Relaxed structures from a DFT study of a Si dangling bond (backed by one Ge, one O and one Si) near the interface of HfO2/SiO2 on Si0.75Ge0.25(001) strained to Si

They can include metastable forms and reference structures, such as a clean host or a free molecule. Learned potentials proposed many of the starting structures, and made any amorphous part.

A periodic cell (Ge44H7Hf66O260Si200, net moment 1 μB), relaxed in HSE06:
577
Lattice="10.8885 10.8885 0 -10.8885 10.8885 0 1.0626 -0.3853 38.1647" pbc="T T T"
O -2.57 8.127 0.15
O -8.046 13.644 0.1
O 2.842 13.644 0.101
Si -1.412 9.265 0.214
Si -6.846 14.742 0.237
Si 4.043 14.742 0.237
O -2.57 19.016 0.15
Si -1.412 20.153 0.214
Si 1.595 1.74 0.339
Si 1.998 7.059 0.299
Si -6.82 9.387 0.294
Si 4.069 9.387 0.294
Si 1.595 12.629 0.34
Si 1.998 17.948 0.3
Si -3.682 6.98 0.413
Si -3.682 17.868 0.413
Si -1.756 3.56 0.506
Si -3.396 12.683 0.507
Si 7.492 12.683 0.507
Si -1.756 14.449 0.506
Si 0.247 8.136 1.513
Si 0.247 19.025 1.514
Si 3.06 5.499 1.645
Ge -5.301 8.179 1.643
Ge 5.587 8.179 1.643
Ge -8.064 10.941 1.557
Si -2.382 10.93 1.647
Ge 2.825 10.941 1.558
Si 8.506 10.931 1.648
Si -5.217 13.659 1.627
Si 5.672 13.659 1.628
Si 3.06 16.388 1.646
Ge -2.587 5.383 1.747
Ge -2.587 16.271 1.747
Ge 0.062 2.752 1.773
Ge 0.062 13.64 1.774
Si -6.596 12.257 2.946
Si 4.293 12.256 2.946
Ge 1.548 4.21 3.005
Si -1.077 6.782 2.963
Si -9.374 9.522 2.981
Si 1.514 9.521 2.981
Ge -3.877 9.61 2.984
Ge 7.012 9.61 2.984
Ge 1.548 15.099 3.007
Si -1.077 17.671 2.964
Si -3.98 4.092 3.146
Si -6.559 6.8 3.113
Si 4.329 6.799 3.113
Si -3.981 14.98 3.145
Si -1.127 1.287 3.18
Si -1.128 12.175 3.18
Si -2.548 2.712 4.43
Si 0.192 5.503 4.445
Si -7.982 8.198 4.374
Ge -2.486 8.15 4.351
Si 2.906 8.197 4.374
Si -5.283 10.928 4.385
Si 5.606 10.928 4.386
Ge -7.961 13.619 4.361
Si -2.549 13.599 4.429
Ge 2.928 13.618 4.361
Si 0.19 16.392 4.446
Ge -2.486 19.039 4.352
Si -5.246 5.471 4.522
Si 5.641 5.471 4.522
Si -10.635 10.841 4.479
Si 0.252 10.84 4.478
Si 1.582 1.366 5.808
Si -1.163 4.093 5.784
Si 4.251 4.102 5.787
Si -3.852 6.827 5.827
Si 7.035 6.827 5.827
Si 1.56 6.852 5.756
Si -6.611 9.546 5.773
Si -1.152 9.513 5.776
Si 4.277 9.545 5.772
Si -3.919 12.255 5.756
Si 1.582 12.253 5.807
Si 6.971 12.256 5.755
Si -1.166 14.98 5.784
Si 4.253 14.99 5.787
Si 1.559 17.742 5.755
Si -1.152 20.404 5.776
Ge -2.539 10.886 7.136
Ge 8.351 10.889 7.137
Ge -5.284 13.606 7.15
Ge 5.608 13.606 7.15
Si 0.203 2.732 7.163
Si -2.487 5.469 7.178
Ge 2.897 5.478 7.163
Ge 0.176 8.146 7.176
Si -5.237 8.194 7.167
Si 5.65 8.192 7.168
Si -7.931 10.929 7.172
Si 2.957 10.927 7.171
Si 0.201 13.618 7.161
Si -2.491 16.356 7.177
Ge 2.896 16.366 7.16
Ge 0.177 19.037 7.176
Si -1.158 1.368 8.523
Ge -3.897 4.119 8.549
Si -6.578 6.815 8.536
Si 4.31 6.815 8.541
Ge 1.56 9.566 8.55
Si -1.159 12.253 8.522
Ge -3.902 15.008 8.549
Si 1.531 14.992 8.545
Si 1.533 4.104 8.552
Si -1.171 6.796 8.602
Si -3.887 9.534 8.562
Si 7 9.534 8.559
Ge -9.328 9.572 8.55
Si -6.605 12.258 8.59
Si 4.285 12.257 8.585
Si -1.172 17.683 8.597
Si 2.936 2.793 9.905
Si -5.27 5.47 9.945
Si -2.537 8.181 9.944
Si 8.352 8.18 9.938
Si -5.205 10.914 9.935
Si 0.135 10.889 9.914
Si 5.683 10.914 9.933
Si 11.025 10.898 9.917
Si 2.935 13.679 9.895
Si 0.199 16.333 9.95
Si 0.199 5.445 9.957
Si 5.615 5.469 9.951
Ge -7.93 8.17 9.952
Ge 2.958 8.169 9.958
Ge -2.536 13.582 9.95
Ge 8.358 13.586 9.956
Si 1.54 1.403 11.139
Si 1.542 12.282 11.126
Si -1.19 4.114 11.295
Si -3.916 6.829 11.281
Si 1.554 6.804 11.333
Si 6.974 6.83 11.279
Si 9.685 9.54 11.344
Si -6.521 9.554 11.282
Si 4.369 9.556 11.285
Si -1.193 14.999 11.282
Si 4.292 15.001 11.347
Si 1.554 17.693 11.324
Si 4.291 4.113 11.364
Si -1.204 9.54 11.354
Si -3.895 12.228 11.397
Si 6.993 12.228 11.395
Ge -7.941 10.987 12.498
Ge 2.947 10.99 12.499
Ge 0.163 13.544 12.543
Ge 0.165 2.667 12.569
Ge -2.57 5.474 12.694
Si 2.965 5.539 12.719
Ge -5.211 8.19 12.748
Si 0.197 8.176 12.686
Ge 5.681 8.19 12.748
Si 5.64 13.619 12.749
Ge -2.569 16.362 12.684
Si 2.968 16.423 12.701
Si 0.196 19.066 12.675
Si -2.561 10.861 12.801
Si 8.328 10.854 12.792
Si -5.238 13.619 12.76
Ge 1.559 4.092 13.928
Si -9.255 9.589 13.867
Si 1.636 9.592 13.869
Ge 1.556 14.963 13.88
Si -1.157 6.849 14.082
Si -6.612 12.212 14.06
Si -1.127 12.202 14.061
Si 4.274 12.22 14.063
Si 9.756 12.189 14.058
Si 6.955 14.987 14.143
Si -1.159 17.735 14.066
Si -6.662 6.914 14.182
Si 4.232 6.918 14.187
Si -3.916 14.991 14.152
Ge -3.863 9.519 14.349
Ge 7.03 9.519 14.347
Si 2.639 2.487 15.233
Si 2.63 13.389 15.228
Si 0.01 16.096 15.219
Si 0.539 0.17 15.294
Si -2.23 2.934 15.296
Si -0.017 5.207 15.27
Si -7.641 8.77 15.342
Si 3.253 8.776 15.342
Si 0.542 11.064 15.292
Si -2.192 13.854 15.311
Si -5.056 5.758 15.446
Si 5.837 5.758 15.448
Si -5.845 10.419 15.385
Si 5.049 10.424 15.383
Si -2.646 7.827 15.629
Si 8.248 7.825 15.628
O 1.553 1.374 15.73
O -1.136 4.079 15.747
O 1.554 12.268 15.728
O -1.091 14.988 15.778
O -3.83 6.741 15.886
O 7.062 6.743 15.888
H 0.768 16.705 16.331
O 3.089 3.26 16.584
O -2.73 13.087 16.65
O 8.133 13.064 16.644
O 3.056 14.179 16.578
O 0.305 10.248 16.698
O 0.301 21.129 16.699
O 2.48 8.659 16.816
H -5.606 10.85 16.793
H 5.289 10.854 16.79
O 2.472 19.537 16.815
O 5.122 5.397 16.867
O 5.118 16.286 16.866
O -1.992 8.065 17.122
O -1.989 18.954 17.121
Si 1.282 9.37 17.669
Si 1.276 20.25 17.671
Si 2.597 3.37 18.117
O -0.8 5.912 18.114
Si 7.853 13.601 18.143
Si 2.585 14.269 18.119
O -4.419 14.429 18.06
O 6.463 14.426 18.054
O 1.075 3.973 18.206
Si -3.032 13.602 18.152
O 1.065 14.87 18.231
O -0.849 16.8 18.169
Si 5.313 4.646 18.274
Si -1.081 7.493 18.344
Si 5.309 15.533 18.271
O 0.338 8.261 18.367
Si -1.098 18.387 18.36
O 0.332 19.14 18.371
O -1.667 3.482 18.597
O -1.667 14.359 18.633
O 3.824 4.216 18.784
Si -0.379 4.484 18.777
O -8.926 10.263 18.826
O 1.965 10.27 18.826
O -8.218 12.793 18.762
O 2.667 12.798 18.752
O 3.82 15.107 18.782
Si -0.39 15.375 18.805
O -3.425 12.382 19.112
O 7.474 12.393 19.122
O -4.947 5.563 19.446
O 5.941 5.568 19.448
Si -8.834 11.635 19.683
Si 2.056 11.644 19.681
O -1.852 7.71 19.782
O -1.871 18.635 19.791
O 0.548 1.248 20.046
O 0.551 12.143 20.049
O -4.23 10.071 20.129
O 6.655 10.078 20.13
O -0.186 4.71 20.352
Si -3.366 11.432 20.403
Si 7.523 11.435 20.407
O -0.178 15.599 20.378
O -1.774 11.139 20.607
O 9.113 11.134 20.614
Si -4.515 5.181 20.961
O -7.976 11.453 21.032
O 2.917 11.462 21.029
Si -4.515 16.074 20.963
Si -0.509 1.019 21.217
O -3.073 4.53 21.244
Si -0.51 11.911 21.216
O -3.076 15.419 21.246
Si -1.687 7.971 21.377
Si -1.698 18.87 21.388
Hf -4.895 8.79 21.452
Hf 5.99 8.795 21.452
O -5.621 15.05 21.594
O 5.268 15.046 21.594
O -4.523 6.651 21.663
O 6.367 6.657 21.664
O 3.238 5.758 21.831
O -0.533 8.937 21.765
O -3.831 12.095 21.791
O 7.057 12.098 21.794
O 3.24 16.647 21.831
O -0.537 19.827 21.78
Hf -1.179 4.456 21.975
O -6.739 8.226 22.041
O 4.148 8.226 22.043
Hf -1.186 15.344 21.988
O -0.863 2.406 22.055
O -0.866 13.294 22.059
O -1.57 6.563 22.231
O -3.038 8.542 22.184
O 7.842 8.554 22.198
O -1.582 17.457 22.231
O 2.845 3.145 22.331
O 1.552 7.704 22.311
O 2.844 14.035 22.333
O 1.553 18.594 22.312
Si 3.878 4.368 22.355
Si 3.878 15.257 22.356
O 0.146 0.273 22.498
Si 3.011 7.188 22.533
O 0.14 11.16 22.497
Si 3.012 18.077 22.532
O -5.473 10.249 22.736
O 5.408 10.254 22.736
Hf -7.762 11.921 22.939
Hf 3.128 11.922 22.938
O 0.382 4.798 23.302
Hf 0.691 9.232 23.288
O 0.379 15.69 23.31
Hf 0.695 20.121 23.293
O -8.297 9.955 23.447
O 2.586 9.956 23.444
Hf -3.318 6.625 23.48
Hf -3.321 17.519 23.487
Hf -4.317 11.733 23.682
Hf 6.571 11.732 23.684
O -6.005 12.82 23.732
O 4.883 12.822 23.735
O 1.576 1.818 23.88
O 1.574 12.706 23.878
O 3.832 4.599 24.009
O -4.426 5.003 23.986
O 3.833 15.488 24.01
O -4.427 15.894 23.987
Hf -0.46 1.54 24.112
O -2.042 4.857 24.101
Hf -0.461 12.428 24.112
O -2.043 15.749 24.107
O 3.342 7.209 24.205
O -5.012 7.602 24.205
O 5.872 7.603 24.21
O -2.492 12.869 24.162
O 8.398 12.866 24.162
O 3.344 18.097 24.205
Hf 1.836 3.827 24.335
Hf -6.448 9.188 24.285
Hf 4.437 9.189 24.286
Hf 1.835 14.716 24.335
O 0.564 7.825 24.818
O 0.566 18.713 24.822
Hf -0.473 6.028 24.883
O -2.171 7.432 24.938
O -0.256 10.608 24.895
O 10.634 10.609 24.896
Hf -0.472 16.917 24.89
O -2.169 18.323 24.943
O -4.677 10.152 25.053
O 6.211 10.151 25.053
Hf 5.033 5.913 25.152
O -7.185 11.218 25.227
O 3.703 11.217 25.226
Hf -3.399 14.492 25.176
Hf 7.492 14.491 25.174
Hf 5.035 16.802 25.151
O 0.108 3.062 25.418
O 0.108 13.949 25.419
O 1.367 5.481 25.61
O 1.368 16.369 25.615
O -4.323 12.562 25.686
O 6.567 12.561 25.686
Hf -6.359 13.072 25.867
Hf 4.53 13.073 25.867
O 2.706 13.89 26.05
O 2.706 3.003 26.05
O -5.313 14.892 26.093
O 5.578 14.892 26.092
Hf 2.146 7.312 26.169
O -7.186 8.77 26.184
O 3.699 8.77 26.184
Hf 2.15 18.2 26.17
O -4.198 6.263 26.489
O 6.69 6.263 26.49
O 3.744 6.022 26.668
O -2.286 9.76 26.678
O 8.602 9.761 26.68
O 3.747 16.91 26.668
O -1.108 5.992 26.761
O -1.109 16.879 26.766
Hf -2.594 7.573 26.939
Hf 8.294 7.574 26.943
Hf -0.368 10.421 26.948
Hf 10.521 10.422 26.95
Hf -4.069 10.638 26.914
Hf 6.819 10.638 26.914
O 1.451 0.767 27.018
O 1.273 9.115 27.032
O 1.451 11.656 27.018
O 1.275 20.003 27.032
O -2.909 3.747 27.069
Hf -7.875 10.465 27.07
Hf 3.013 10.465 27.07
O -2.911 14.636 27.071
O -0.965 1.45 27.202
O -0.966 12.338 27.202
Hf 0.93 2.705 27.318
Hf 0.93 13.593 27.319
O -6.203 11.781 27.507
O 4.686 11.78 27.506
O -4.39 8.817 27.721
O 6.499 8.817 27.722
Hf -4.384 4.911 28.056
Hf -4.385 15.801 28.058
O 1.931 6.892 28.225
O -0.92 7.927 28.177
O 1.936 17.782 28.226
O -0.92 18.815 28.18
O -3.634 12.021 28.341
O 7.254 12.021 28.341
O -0.508 3.907 28.359
O -0.509 14.795 28.361
O 2.236 3.777 28.478
Hf -2.022 13.38 28.539
Hf 8.867 13.38 28.539
O 2.236 14.665 28.478
O -5.987 14.563 28.63
O 4.902 14.562 28.628
Hf 3.371 5.462 28.651
O -2.868 6.167 28.703
Hf 3.372 16.349 28.651
O -2.87 17.056 28.706
Hf -0.936 5.851 28.903
Hf -0.938 16.739 28.906
O -5.677 6.39 29.005
O 5.209 6.391 29.005
O -8.122 9.709 29.033
O 2.765 9.709 29.032
O -0.274 10.32 29.028
O 10.616 10.32 29.029
Hf 0.825 8.503 29.135
Hf 0.826 19.391 29.135
Hf -5.299 12.763 29.361
Hf 5.589 12.763 29.361
O 0.915 1.861 29.519
O 0.915 12.749 29.519
Hf -5.125 8.327 29.55
Hf 5.763 8.328 29.551
O -3.597 14.346 29.569
O 7.292 14.346 29.568
O -5.49 10.477 29.808
O 5.398 10.477 29.808
O -7.164 12.389 30.057
O 3.725 12.389 30.057
O 0.169 6.929 30.27
O 0.171 17.817 30.27
Hf 2.35 2.962 30.361
O -1.628 12.75 30.427
O 9.261 12.75 30.427
Hf 2.35 13.851 30.361
O 2.886 5.098 30.534
O -3.514 8.209 30.534
O 7.374 8.21 30.534
O 2.888 15.985 30.534
Hf -7.284 10.359 30.682
Hf 3.603 10.359 30.681
Hf -0.002 11.365 30.741
Hf 10.887 11.365 30.741
O -1.35 4.636 30.914
O -1.351 15.525 30.915
O 0.897 9.349 31.043
O 0.897 20.237 31.043
O -6.48 8.475 31.056
O 4.408 8.475 31.056
O -5.038 13.374 31.404
O 5.85 13.374 31.404
Hf -2.965 14.118 31.558
Hf 7.924 14.119 31.558
O 1.942 0.836 31.759
O 1.06 3.675 31.823
O 1.942 11.725 31.759
O 1.06 14.565 31.823
Si -0.309 4.483 32.128
Si -3.178 8.4 32.1
Si 7.711 8.4 32.1
Si -0.309 15.372 32.129
O 3.507 3.379 32.219
O -3.818 4.912 32.245
O 3.507 14.267 32.22
O -3.819 15.801 32.245
Hf 0.269 7.855 32.301
Hf 0.269 18.743 32.302
O 2.395 7.204 32.419
O -1.72 7.837 32.357
O -1.012 10.976 32.436
O 9.876 10.977 32.436
O 2.395 18.092 32.419
O -1.72 18.725 32.356
O -3.424 9.943 32.483
O 7.464 9.943 32.483
Hf 2.513 5.178 32.616
Hf 2.513 16.066 32.616
Si -6.063 13.478 32.672
Si 4.826 13.478 32.672
O 0.35 5.801 32.772
O -3.076 12.585 32.794
O 7.812 12.585 32.793
O 0.35 16.689 32.773
O -4.383 7.581 32.914
O 6.506 7.581 32.914
O -7.678 9.831 32.859
O 3.21 9.831 32.859
O -6.642 11.999 33.037
O 4.246 11.999 33.037
O 4.73 5.944 33.102
Hf -6.835 7.944 33.122
Hf 4.053 7.944 33.122
Si -2.479 11.127 33.087
Si 8.409 11.127 33.087
Si -8.149 11.353 33.148
Si 2.739 11.353 33.148
O 4.73 16.833 33.102
O -1.117 3.574 33.237
O -1.116 14.462 33.238
Si -4.511 5.932 33.251
Si 6.378 5.932 33.251
O -5.465 14.188 34.011
O 5.423 14.188 34.011
O 0.293 8.703 34.095
O 0.293 19.591 34.095
O 1.916 0.774 34.463
O 1.916 11.663 34.464
O 2.44 5.191 34.576
O 2.44 16.08 34.576
O -3.703 5.834 34.664
O -2.626 10.943 34.709
O 8.262 10.944 34.709
O -3.703 16.723 34.664
Si -0.907 3.418 34.896
Si -0.907 14.306 34.896
O 3.417 7.599 34.977
O 3.418 18.487 34.977
O 0.619 2.87 35.239
O 0.619 13.759 35.24
O -1.263 4.892 35.437
O -1.628 7.447 35.409
O -2.093 13.372 35.428
O 8.795 13.372 35.428
O -1.264 15.781 35.438
O -1.627 18.336 35.409
O 3.483 2.517 35.494
Si -0.134 8.122 35.528
O 3.483 13.405 35.494
Si -5.782 13.663 35.538
Si 5.107 13.664 35.538
Si -0.133 19.01 35.528
Si 1.952 1.941 35.597
Si -2.405 6.046 35.626
Si 2.441 6.439 35.599
Si 1.952 12.829 35.597
Si -2.405 16.934 35.626
Si 2.442 17.327 35.599
Si -3.085 12.114 35.721
Si 7.804 12.114 35.721
O -4.695 12.441 35.663
O 6.194 12.441 35.663
O 0.936 6.967 35.88
O 0.937 17.855 35.88
O -0.078 9.188 36.783
O -5.451 14.649 36.796
O 5.437 14.649 36.796
O -0.078 20.076 36.783
O 1.865 1.241 37.053
O 2.842 5.866 37.069
O -3.024 5.978 37.123
O 1.865 12.13 37.053
O 2.842 16.754 37.07
O -3.024 16.867 37.123
O -2.78 11.655 37.228
O 8.108 11.655 37.228
H -5.109 9.577 37.252
H 5.78 9.577 37.252
H -0.204 3.613 37.351
H -0.204 14.502 37.352
O -6.871 7.907 37.987
O 4.018 7.907 37.986
